Relaxed structures from a DFT study of an O vacancy near the interface of nitrided SiO2 on the polar faces of 4H-SiC

They can include metastable forms and reference structures, such as a clean host or a free molecule. Learned potentials proposed many of the starting structures, and made any amorphous part.

A periodic cell (C83H3N13O61Si122, charge +1, net moment 1 μB), relaxed in r2SCAN:
282
Lattice="11.0972 0 0 -0.4268 11.089 0 -0.4669 -0.38 26.8402" pbc="T T T"
C 7.976 0.681 0.534
C 2.029 2.055 0.703
C 3.286 7.287 0.698
C 0.207 7.936 0.68
C 10.122 2.932 0.783
C 6.341 6.514 0.753
N 5.001 1.368 0.919
C 1.206 5.05 0.852
N 8.371 8.775 0.887
N 5.401 9.554 0.867
N 2.445 10.239 0.934
N 10.54 10.962 0.887
N 7.092 3.598 0.96
N 4.189 4.277 0.965
N 9.245 5.817 1.004
Si 9.724 1.124 1.3
Si 6.675 1.892 1.347
Si 5.025 7.845 1.29
Si 1.99 8.542 1.335
Si 10.043 9.278 1.291
Si 7.098 9.992 1.258
Si 1.574 0.317 1.353
Si 3.756 2.581 1.363
Si 0.759 3.324 1.417
Si 8.772 4.128 1.429
Si 5.839 4.769 1.427
Si 2.938 5.508 1.419
Si 8.046 7.068 1.411
Si 4.134 10.748 1.361
Si -0.164 6.241 1.464
C 1.574 0.37 3.244
C 9.678 1.123 3.206
C 6.707 1.846 3.238
C 4.99 7.763 3.203
C 1.988 8.488 3.231
C 10.123 9.229 3.207
C 7.124 10.017 3.187
C 4.137 10.723 3.249
C 3.709 2.583 3.258
C 0.741 3.325 3.285
C 8.827 4.078 3.296
C 5.853 4.82 3.296
C 2.877 5.555 3.289
C -0.123 6.278 3.316
C 7.977 7.047 3.283
Si 8.834 10.476 3.844
Si 6.272 0.13 3.877
Si 3.283 0.86 3.891
Si 0.295 1.595 3.88
Si 8.403 2.343 3.887
Si 5.423 3.081 3.896
Si 2.449 3.82 3.91
Si 10.543 4.551 3.921
Si 7.553 5.318 3.922
Si 4.578 6.052 3.905
Si 1.587 6.777 3.908
Si 9.688 7.529 3.907
Si 6.696 8.287 3.865
Si 3.706 8.996 3.866
Si 0.718 9.73 3.873
C 6.271 0.127 5.781
C 3.286 0.863 5.787
C 0.296 1.597 5.776
C 8.408 2.34 5.782
C 5.428 3.083 5.788
C 2.443 3.824 5.797
C 10.544 4.558 5.802
C 7.553 5.312 5.804
C 4.575 6.051 5.795
C 1.584 6.779 5.801
C 9.685 7.525 5.796
C 6.691 8.27 5.774
C 3.707 8.992 5.776
C 0.723 9.726 5.774
C 8.832 10.469 5.754
Si 1.577 0.36 6.397
Si 9.686 1.099 6.391
Si 6.703 1.848 6.414
Si 3.723 2.59 6.41
Si 0.731 3.325 6.408
Si 8.829 4.072 6.407
Si 5.847 4.812 6.422
Si 2.871 5.552 6.418
Si -0.131 6.292 6.413
Si 7.975 7.038 6.419
Si 4.989 7.772 6.42
Si 2.003 8.502 6.423
Si 10.114 9.247 6.411
Si 7.124 9.987 6.405
Si 4.137 10.718 6.412
C 1.579 0.354 8.282
C 9.686 1.093 8.275
C 6.702 1.85 8.308
C 3.728 2.593 8.294
C 0.732 3.328 8.294
C 8.824 4.078 8.284
C 5.842 4.81 8.316
C 2.873 5.552 8.303
C -0.136 6.297 8.295
C 7.976 7.032 8.317
C 4.987 7.765 8.317
C 2.001 8.499 8.328
C 10.115 9.248 8.31
C 7.122 9.982 8.304
C 4.135 10.714 8.314
Si -0.121 -0.117 8.934
Si 7.983 0.617 8.932
Si 4.992 1.354 8.939
Si 2.028 2.068 8.889
Si 10.09 2.826 8.869
Si 7.126 3.581 8.936
Si 1.161 5.085 8.901
Si 9.265 5.794 8.937
Si 8.408 8.76 8.941
Si 5.415 9.482 8.95
Si 4.138 4.316 8.954
Si 6.267 6.535 8.95
Si 3.283 7.268 8.966
Si 0.288 8.01 8.957
Si 2.425 10.224 8.956
C 10.084 2.824 10.723
C -0.115 -0.11 10.847
C 7.985 0.619 10.834
C 4.986 1.352 10.84
C 2.035 2.057 10.754
C 7.133 3.584 10.836
C 1.163 5.098 10.771
C 9.27 5.791 10.847
C 8.409 8.766 10.84
C 4.14 4.316 10.873
C 6.269 6.533 10.854
C 3.274 7.26 10.884
C 0.276 8.007 10.875
C 5.409 9.471 10.859
C 2.417 10.217 10.875
Si 0.728 3.324 11.165
Si 9.704 1.132 11.438
Si 6.696 1.856 11.437
Si 8.862 4.052 11.438
Si 7.985 7.036 11.446
Si 1.583 0.383 11.504
Si 3.694 2.583 11.465
Si 5.861 4.808 11.487
Si 2.843 5.531 11.516
Si -0.123 6.268 11.507
Si 4.98 7.739 11.513
Si 1.979 8.486 11.506
Si 10.111 9.268 11.482
Si 7.116 9.985 11.458
Si 4.133 10.712 11.468
C 0.732 3.321 12.893
C 9.719 1.159 13.348
C 6.681 1.86 13.313
C 7.992 7.046 13.317
C 3.675 2.588 13.378
C 8.901 4.039 13.361
C 5.903 4.809 13.409
C 1.96 8.482 13.403
C 10.101 9.299 13.401
C 7.109 9.994 13.355
C 4.127 10.696 13.367
C 1.581 0.406 13.503
C 2.829 5.496 13.484
C -0.128 6.249 13.485
C 4.962 7.71 13.452
Si 6.246 0.135 13.939
Si 0.354 1.829 13.911
Si 8.401 2.353 13.916
Si 2.209 3.723 13.912
Si -0.377 4.374 13.917
Si 7.664 5.315 13.93
Si 8.801 10.542 13.948
Si 3.32 0.868 14.021
Si 5.409 3.094 13.97
Si 9.664 7.573 13.98
Si 6.695 8.25 13.991
Si 3.674 8.974 13.966
Si 4.569 5.945 14.098
Si 1.572 6.741 14.131
Si 0.7 9.742 14.083
C 0.724 3.284 15.216
O 7.988 5.433 15.543
H 6.716 8.253 15.473
O 8.374 2.19 15.575
O 3.465 8.97 15.598
O 8.554 10.735 15.608
N 6.293 0.365 15.706
O 3.618 0.92 15.66
N 5.349 3.027 15.72
N 9.471 7.782 15.705
O 4.648 5.654 15.755
N 0.686 9.46 15.842
N 1.643 6.853 15.928
Si 7.898 0.745 16.144
Si 5.039 1.418 16.3
H 0.713 3.263 16.305
Si 2.103 8.517 16.353
Si 8.987 6.312 16.457
Si 5.068 4.396 16.715
Si 10.432 8.797 16.717
O 10.374 5.465 16.754
Si 0.612 6.305 17.219
O 6.35 4.758 17.662
O 7.861 0.928 17.775
O 3.958 3.915 17.847
O 8.187 6.691 17.792
O -0.003 7.728 17.764
O 4.977 1.507 17.931
O 2.505 8.669 17.901
O 9.68 9.72 17.874
O 0.856 0.273 18.64
O 1.202 5.705 18.63
Si 6.98 5.94 18.551
Si 4.154 2.621 18.814
O 5.814 6.998 18.867
Si 8.351 1.224 19.203
O 2.744 1.959 19.229
Si 10.29 10.466 19.156
Si 2.535 8.789 19.501
O 9.589 0.453 19.71
Si 2.027 0.625 19.719
Si 5.478 8.36 19.661
O 7.665 5.374 19.895
O 2.496 10.374 19.871
O 7.776 2.325 20.122
Si 0.737 6.38 20.066
O 1.371 7.874 20.146
O 3.928 8.255 20.098
O 4.91 2.962 20.201
O 10.207 6.255 20.152
O -0.419 9.762 20.573
Si 8.925 5.609 20.884
O 6.368 8.414 21.014
O 1.315 0.846 21.169
O 1.26 5.636 21.405
O 9.197 4.104 21.473
Si 8.084 2.961 21.655
Si 5.223 2.738 21.773
Si 0.182 10.627 21.852
O 7.643 10.464 21.975
O 5.537 1.184 22.105
O 6.633 3.496 22.095
O 8.487 6.541 22.102
Si 6.617 9.262 22.358
O 8.678 1.808 22.582
O 3.999 3.179 22.708
O 10.511 -0.026 22.813
O 1.259 9.874 22.789
Si 8.958 0.268 23.001
Si 1.308 5.791 23.016
O 5.271 9.875 22.985
Si 5.282 0.275 23.43
Si 7.712 6.798 23.483
O 2.31 6.973 23.461
O 7.261 8.336 23.483
O 1.867 4.403 23.59
O 6.433 5.818 23.639
O 3.71 0.268 23.71
O -0.124 6.088 23.697
Si 3.227 3.686 24.042
Si 2.063 10.386 24.114
O 8.537 -0.098 24.523
O 6.118 0.812 24.73
O 4.593 7.345 24.663
O 4.272 4.689 24.757
Si 5.33 5.908 24.815
O 8.662 6.644 24.752
Si 3.002 7.566 24.79
O 2.647 9.122 24.907
O 1.539 0.167 25.076
O 2.696 2.541 25.055
Si 10.108 6.051 25.074
O -0.027 2.201 25.195
O 8.289 2.283 25.315
O 9.884 4.47 25.421
Si 7.574 0.804 25.498
Si 1.449 1.677 25.667
Si 9.725 2.899 25.806
O 2.538 6.74 26.112
O -0.279 7.116 26.108
O 6.155 5.911 26.195
H 0.779 4.681 26.6

A periodic cell (C83H3N13O61Si122, charge +2), relaxed in HSE06:
282
Lattice="11.0972 0 0 -0.4268 11.089 0 -0.4669 -0.38 26.8402" pbc="T T T"
C 7.975 0.681 0.552
C 2.028 2.057 0.72
C 3.286 7.291 0.71
C 0.202 7.933 0.691
C 10.118 2.93 0.807
C 6.33 6.52 0.765
N 4.999 1.369 0.94
C 1.202 5.052 0.872
N 8.367 8.776 0.906
N 5.397 9.554 0.889
N 10.537 10.961 0.907
N 7.089 3.599 0.978
N 4.186 4.278 0.984
N 9.24 5.818 1.022
N 2.442 10.239 0.952
Si 9.724 1.121 1.324
Si 5.02 7.849 1.323
Si 10.039 9.277 1.312
Si 7.093 9.99 1.283
Si 1.571 0.315 1.375
Si 6.671 1.895 1.369
Si 3.756 2.583 1.386
Si 0.757 3.325 1.44
Si 5.835 4.771 1.447
Si 2.936 5.509 1.438
Si 8.04 7.069 1.429
Si 1.985 8.543 1.353
Si 4.131 10.749 1.387
Si 8.766 4.13 1.453
Si -0.17 6.241 1.487
C 9.674 1.124 3.222
C 4.985 7.766 3.224
C 1.984 8.489 3.244
C 10.119 9.229 3.22
C 7.121 10.019 3.202
C 1.571 0.372 3.26
C 6.704 1.847 3.254
C 3.705 2.584 3.273
C 0.737 3.325 3.302
C 8.823 4.079 3.313
C 5.849 4.822 3.31
C 2.873 5.557 3.304
C -0.128 6.279 3.333
C 7.97 7.048 3.297
C 4.133 10.724 3.267
Si 6.268 0.131 3.892
Si 3.279 0.862 3.905
Si 0.292 1.596 3.895
Si 8.399 2.343 3.901
Si 5.42 3.082 3.909
Si 2.445 3.822 3.924
Si 10.539 4.552 3.935
Si 7.548 5.32 3.936
Si 4.574 6.054 3.919
Si 1.583 6.778 3.922
Si 9.682 7.53 3.92
Si 6.691 8.289 3.88
Si 3.7 8.998 3.882
Si 0.714 9.73 3.885
Si 8.831 10.476 3.857
C 6.267 0.128 5.791
C 3.281 0.864 5.797
C 0.292 1.598 5.785
C 8.404 2.341 5.792
C 5.424 3.084 5.796
C 2.439 3.826 5.806
C 10.54 4.559 5.812
C 7.548 5.314 5.814
C 4.571 6.053 5.805
C 1.579 6.781 5.81
C 9.679 7.527 5.804
C 6.686 8.272 5.784
C 3.701 8.994 5.787
C 0.718 9.726 5.782
C 8.828 10.469 5.762
Si 1.572 0.36 6.402
Si 9.681 1.099 6.396
Si 6.698 1.85 6.42
Si 3.719 2.591 6.415
Si 0.727 3.326 6.413
Si 8.824 4.074 6.411
Si 5.842 4.814 6.428
Si 2.867 5.554 6.423
Si -0.136 6.294 6.417
Si 7.969 7.04 6.425
Si 4.984 7.774 6.426
Si 1.998 8.503 6.43
Si 10.109 9.248 6.416
Si 7.12 9.989 6.411
Si 4.132 10.719 6.418
C 1.575 0.354 8.285
C 9.681 1.093 8.277
C 6.696 1.852 8.312
C 3.724 2.594 8.297
C 0.728 3.329 8.299
C 8.818 4.079 8.286
C 5.837 4.811 8.32
C 2.869 5.553 8.306
C -0.141 6.299 8.297
C 7.971 7.034 8.321
C 4.982 7.766 8.321
C 1.996 8.5 8.332
C 10.11 9.249 8.313
C 7.117 9.983 8.308
C 4.13 10.715 8.318
Si -0.126 -0.116 8.933
Si 7.978 0.618 8.929
Si 4.987 1.355 8.937
Si 2.024 2.068 8.885
Si 10.084 2.828 8.864
Si 7.121 3.582 8.934
Si 1.156 5.088 8.896
Si 9.26 5.796 8.934
Si 6.262 6.536 8.948
Si 8.403 8.762 8.939
Si 5.41 9.484 8.949
Si 4.133 4.317 8.952
Si 3.278 7.269 8.965
Si 0.283 8.012 8.956
Si 2.419 10.224 8.956
C 2.031 2.056 10.748
C 10.077 2.825 10.717
C -0.12 -0.108 10.844
C 7.98 0.62 10.83
C 4.98 1.352 10.836
C 7.128 3.585 10.833
C 1.158 5.101 10.766
C 9.264 5.793 10.841
C 8.405 8.768 10.838
C 4.135 4.317 10.87
C 6.264 6.534 10.851
C 3.269 7.261 10.882
C 0.27 8.009 10.873
C 5.404 9.471 10.857
C 2.411 10.217 10.874
Si 0.723 3.325 11.143
Si 9.699 1.134 11.426
Si 6.69 1.856 11.424
Si 8.857 4.055 11.425
Si 7.981 7.038 11.434
Si 7.111 9.988 11.447
Si 1.577 0.385 11.496
Si 3.688 2.584 11.454
Si 5.855 4.809 11.475
Si 2.838 5.532 11.506
Si -0.129 6.269 11.494
Si 4.975 7.74 11.502
Si 1.974 8.487 11.496
Si 10.106 9.27 11.472
Si 4.127 10.713 11.458
C 0.726 3.322 12.871
C 9.715 1.163 13.337
C 6.675 1.86 13.302
C 8.897 4.043 13.347
C 7.988 7.049 13.308
C 7.103 9.996 13.345
C 3.667 2.59 13.368
C 5.899 4.809 13.4
C 4.958 7.709 13.442
C 1.953 8.48 13.399
C 10.097 9.303 13.395
C 4.12 10.695 13.359
C 1.573 0.409 13.494
C 2.822 5.494 13.474
C -0.136 6.248 13.473
Si 6.24 0.137 13.92
Si 0.347 1.833 13.889
Si 8.396 2.357 13.892
Si 5.401 3.093 13.947
Si 2.199 3.723 13.89
Si -0.383 4.373 13.891
Si 7.659 5.318 13.911
Si 3.67 8.971 13.949
Si 8.795 10.547 13.932
Si 3.313 0.869 14.003
Si 9.662 7.576 13.96
Si 6.691 8.252 13.972
Si 4.563 5.945 14.077
Si 1.561 6.734 14.108
Si 0.696 9.746 14.066
C 0.715 3.29 15.187
O 7.979 5.441 15.53
H 6.715 8.256 15.456
O 3.612 0.917 15.644
O 8.366 2.204 15.552
O 3.463 8.952 15.585
O 8.546 10.746 15.595
N 6.288 0.368 15.692
N 5.338 3.023 15.704
O 4.643 5.653 15.744
N 9.474 7.789 15.694
N 0.69 9.46 15.835
N 1.623 6.839 15.915
Si 7.893 0.762 16.108
Si 5.029 1.415 16.274
H 0.704 3.266 16.276
Si 2.093 8.495 16.312
Si 8.976 6.327 16.427
Si 5.049 4.386 16.681
Si 10.436 8.8 16.701
O 10.342 5.475 16.777
Si 0.593 6.307 17.206
O 6.33 4.754 17.65
O 7.858 0.964 17.745
O 3.963 3.924 17.842
O 8.141 6.719 17.758
O 0.005 7.739 17.756
O 4.961 1.502 17.91
O 2.536 8.612 17.872
O 9.683 9.711 17.871
Si 7.011 5.893 18.516
O 0.77 0.35 18.637
O 1.173 5.708 18.63
Si 4.14 2.615 18.787
O 5.791 6.953 18.909
Si 8.362 1.279 19.156
O 2.716 1.977 19.18
Si 10.25 10.482 19.152
Si 2.436 8.821 19.439
O 9.5 0.402 19.714
Si 1.972 0.671 19.681
O 2.428 10.394 19.783
O 7.654 5.405 19.896
Si 5.336 7.919 20.024
O 7.812 2.387 20.076
Si 0.708 6.376 20.06
O 1.351 7.874 20.131
O 3.867 8.347 20.116
O 4.88 2.927 20.191
O 10.18 6.274 20.162
O -0.407 9.802 20.565
Si 8.913 5.625 20.904
O 6.356 8.473 21.043
O 1.321 0.879 21.153
O 1.237 5.662 21.407
O 9.173 4.127 21.49
Si 8.065 2.974 21.637
Si 5.199 2.728 21.765
Si 0.186 10.669 21.848
O 6.608 3.503 22.047
O 7.674 10.438 22
O 5.533 1.186 22.125
O 8.432 6.561 22.1
Si 6.637 9.303 22.456
O 8.637 1.809 22.551
O 3.987 3.18 22.7
O 10.515 0.028 22.8
O 1.259 9.917 22.78
Si 8.965 0.295 23.013
Si 1.284 5.791 23.025
O 5.27 9.897 23.006
Si 5.275 0.302 23.466
Si 7.704 6.771 23.52
O 2.274 6.978 23.47
O 7.231 8.307 23.52
O 1.863 4.401 23.558
O 3.708 0.274 23.729
O 6.422 5.801 23.657
O -0.142 6.072 23.715
Si 3.21 3.681 24.038
Si 2.052 10.401 24.127
O 8.523 -0.09 24.517
O 4.568 7.333 24.59
O 4.255 4.684 24.746
O 6.124 0.82 24.751
Si 5.3 5.906 24.825
O 8.665 6.629 24.765
Si 2.986 7.569 24.793
O 2.633 9.124 24.89
O 2.677 2.545 25.049
O 1.531 0.176 25.085
Si 10.111 6.042 25.109
O -0.03 2.206 25.215
O 8.302 2.276 25.323
O 9.883 4.466 25.446
Si 7.579 0.809 25.528
Si 1.442 1.682 25.691
Si 9.727 2.897 25.839
O 2.571 6.758 26.13
O -0.287 7.113 26.131
O 6.099 5.947 26.208
H 0.771 4.678 26.622

A periodic cell (C83H3N13O61Si122, charge +1, net moment 1 μB), relaxed in HSE06:
282
Lattice="11.0972 0 0 -0.4268 11.089 0 -0.4669 -0.38 26.8402" pbc="T T T"
C 7.983 0.688 0.563
C 2.033 2.057 0.723
C 3.292 7.292 0.708
C 0.209 7.936 0.692
C 10.128 2.933 0.816
C 6.336 6.519 0.767
N 5.007 1.371 0.945
C 1.212 5.053 0.877
N 8.374 8.779 0.91
N 5.406 9.558 0.892
N 10.545 10.963 0.914
N 7.096 3.602 0.988
N 4.194 4.28 0.99
N 9.247 5.819 1.027
N 2.451 10.242 0.957
Si 9.731 1.125 1.329
Si 5.027 7.851 1.319
Si 10.047 9.28 1.313
Si 7.103 9.996 1.284
Si 1.579 0.318 1.376
Si 6.68 1.897 1.374
Si 3.762 2.584 1.385
Si 0.766 3.326 1.442
Si 2.945 5.512 1.44
Si 8.047 7.072 1.428
Si 1.993 8.545 1.353
Si 4.139 10.752 1.387
Si 8.775 4.131 1.455
Si 5.843 4.773 1.452
Si -0.161 6.243 1.487
C 9.684 1.126 3.227
C 4.993 7.768 3.222
C 1.993 8.491 3.244
C 10.128 9.231 3.222
C 7.129 10.022 3.204
C 1.58 0.373 3.262
C 6.712 1.85 3.258
C 3.714 2.586 3.274
C 0.747 3.327 3.305
C 8.832 4.082 3.316
C 5.857 4.825 3.315
C 2.883 5.56 3.305
C -0.119 6.282 3.333
C 7.979 7.051 3.297
C 4.142 10.727 3.268
Si 6.277 0.134 3.894
Si 3.288 0.864 3.906
Si 0.301 1.598 3.896
Si 8.408 2.346 3.903
Si 5.428 3.085 3.911
Si 2.455 3.824 3.924
Si 10.549 4.554 3.935
Si 7.557 5.323 3.936
Si 4.583 6.057 3.92
Si 1.592 6.781 3.922
Si 9.69 7.532 3.919
Si 6.699 8.292 3.879
Si 3.709 9 3.881
Si 0.723 9.733 3.886
Si 8.84 10.479 3.859
C 6.277 0.13 5.792
C 3.292 0.867 5.797
C 0.302 1.6 5.786
C 8.414 2.343 5.793
C 5.434 3.087 5.797
C 2.449 3.829 5.806
C 10.551 4.562 5.812
C 7.558 5.318 5.814
C 4.581 6.056 5.804
C 1.59 6.784 5.809
C 9.689 7.53 5.803
C 6.696 8.275 5.783
C 3.711 8.997 5.785
C 0.729 9.729 5.781
C 8.838 10.472 5.762
Si 1.583 0.363 6.403
Si 9.692 1.102 6.397
Si 6.708 1.853 6.421
Si 3.729 2.594 6.416
Si 0.738 3.329 6.413
Si 8.835 4.077 6.411
Si 5.853 4.817 6.428
Si 2.878 5.557 6.423
Si -0.126 6.297 6.416
Si 7.98 7.043 6.425
Si 4.995 7.777 6.426
Si 2.009 8.506 6.43
Si 10.12 9.251 6.417
Si 7.13 9.991 6.412
Si 4.142 10.722 6.419
C 1.587 0.357 8.283
C 9.693 1.096 8.275
C 6.708 1.855 8.31
C 3.735 2.597 8.294
C 0.739 3.331 8.295
C 8.829 4.083 8.283
C 5.849 4.815 8.317
C 2.881 5.556 8.302
C -0.13 6.303 8.293
C 7.983 7.038 8.318
C 4.994 7.77 8.318
C 2.008 8.504 8.329
C 10.122 9.253 8.31
C 7.129 9.987 8.306
C 4.141 10.718 8.316
Si -0.114 -0.113 8.934
Si 7.989 0.621 8.931
Si 4.998 1.358 8.938
Si 2.037 2.071 8.885
Si 10.096 2.831 8.863
Si 7.133 3.586 8.934
Si 1.167 5.091 8.894
Si 9.271 5.8 8.932
Si 6.274 6.54 8.947
Si 8.415 8.766 8.94
Si 5.423 9.487 8.949
Si 4.145 4.32 8.952
Si 3.29 7.272 8.963
Si 0.295 8.015 8.955
Si 2.432 10.228 8.958
C 2.045 2.059 10.746
C 10.089 2.83 10.711
C -0.106 -0.105 10.839
C 7.992 0.625 10.826
C 4.993 1.356 10.833
C 7.14 3.589 10.828
C 1.17 5.104 10.758
C 9.276 5.798 10.834
C 6.278 6.537 10.846
C 8.418 8.773 10.835
C 4.148 4.32 10.863
C 3.282 7.263 10.874
C 0.283 8.012 10.868
C 5.417 9.475 10.853
C 2.426 10.221 10.872
Si 0.735 3.329 11.14
Si 9.713 1.137 11.425
Si 6.702 1.861 11.427
Si 8.869 4.06 11.424
Si 7.994 7.043 11.434
Si 1.591 0.388 11.499
Si 3.702 2.588 11.456
Si 5.868 4.813 11.476
Si 2.849 5.534 11.5
Si -0.118 6.272 11.492
Si 4.989 7.743 11.499
Si 1.987 8.489 11.493
Si 10.12 9.275 11.475
Si 7.124 9.993 11.451
Si 4.144 10.717 11.463
C 0.739 3.325 12.866
C 9.731 1.168 13.322
C 6.687 1.868 13.295
C 8.909 4.05 13.338
C 8.003 7.054 13.302
C 7.118 10.002 13.342
C 3.683 2.596 13.365
C 5.91 4.815 13.395
C 4.973 7.711 13.43
C 1.968 8.48 13.388
C 10.113 9.309 13.391
C 4.142 10.7 13.359
C 1.591 0.412 13.492
C 2.833 5.495 13.454
C -0.125 6.25 13.458
Si 6.265 0.148 13.941
Si 0.358 1.836 13.886
Si 8.409 2.36 13.888
Si 2.211 3.725 13.886
Si -0.372 4.375 13.888
Si 7.672 5.323 13.91
Si 3.687 8.973 13.94
Si 8.808 10.557 13.939
Si 3.334 0.873 14.004
Si 5.418 3.1 13.957
Si 9.677 7.582 13.96
Si 6.705 8.259 13.968
Si 4.569 5.948 14.067
Si 1.571 6.73 14.095
Si 0.715 9.745 14.067
C 0.727 3.294 15.181
H 6.724 8.257 15.45
O 8.388 2.223 15.525
O 7.978 5.453 15.526
O 3.641 0.926 15.635
O 3.482 8.935 15.57
O 8.569 10.765 15.58
N 6.325 0.395 15.697
N 5.353 3.044 15.712
O 4.617 5.657 15.724
N 9.496 7.79 15.686
N 0.722 9.446 15.826
N 1.632 6.813 15.89
Si 7.944 0.795 16.165
Si 5.059 1.425 16.28
H 0.708 3.264 16.269
Si 2.114 8.462 16.294
Si 8.983 6.333 16.426
Si 5.033 4.408 16.689
Si -0.635 8.801 16.705
O 10.346 5.47 16.75
Si 0.601 6.286 17.192
O 7.989 1.012 17.739
O 6.268 4.869 17.662
O 8.153 6.748 17.747
O 0.032 7.72 17.737
O 3.944 3.923 17.831
O 2.574 8.519 17.844
O 4.935 1.505 17.907
O 9.734 9.702 17.851
Si 6.97 6.005 18.515
O 1.163 5.687 18.621
O 0.45 0.585 18.749
Si 4.076 2.599 18.771
O 5.79 7.14 18.849
O 2.615 1.996 19.075
Si 10.061 10.523 19.197
Si 7.788 0.763 19.307
Si 2.386 8.857 19.382
Si 1.798 0.748 19.626
O 2.215 10.437 19.564
O 9.118 -0.002 19.788
O 7.569 5.532 19.915
Si 0.687 6.372 20.043
Si 5.322 8.088 19.984
O 7.761 2.175 20.082
O 10.159 6.262 20.149
O 1.369 7.858 20.112
O 3.861 8.562 20.09
O 4.772 2.874 20.2
O -0.377 9.842 20.55
Si 8.88 5.592 20.877
O 6.316 8.458 21.108
O 1.361 0.909 21.184
O 9.118 4.063 21.349
O 1.217 5.666 21.398
Si 8.039 2.867 21.521
Si 5.191 2.689 21.751
Si 0.195 10.693 21.836
O 6.599 3.457 21.993
O 5.503 1.145 22.139
O 8.473 6.483 22.142
O 7.636 10.419 22.128
Si 6.609 9.27 22.523
O 8.634 1.82 22.589
O 4.003 3.158 22.722
O 10.522 0.03 22.802
O 1.27 9.933 22.777
Si 8.976 0.312 23.041
Si 1.285 5.782 23.011
O 5.242 9.859 23.09
Si 5.273 0.286 23.493
O 1.862 4.387 23.538
Si 7.706 6.715 23.529
O 2.29 6.956 23.465
O 7.213 8.243 23.553
O 6.421 5.747 23.676
O -0.126 6.075 23.727
O 3.712 0.276 23.798
Si 3.206 3.669 24.031
Si 2.046 10.395 24.134
O 8.593 -0.052 24.579
O 4.572 7.317 24.61
O 6.146 0.814 24.763
O 4.23 4.678 24.767
Si 5.296 5.882 24.83
O 8.66 6.596 24.791
Si 2.987 7.555 24.789
O 2.614 9.104 24.892
O 1.523 0.16 25.106
O 2.661 2.546 25.055
Si 10.121 6.041 25.111
O -0.039 2.189 25.225
O 8.283 2.314 25.359
Si 7.597 0.826 25.537
O 9.919 4.467 25.469
Si 1.436 1.672 25.69
Si 9.729 2.901 25.843
O 2.566 6.752 26.133
O -0.283 7.119 26.135
O 6.099 5.926 26.215
H 0.782 4.678 26.627
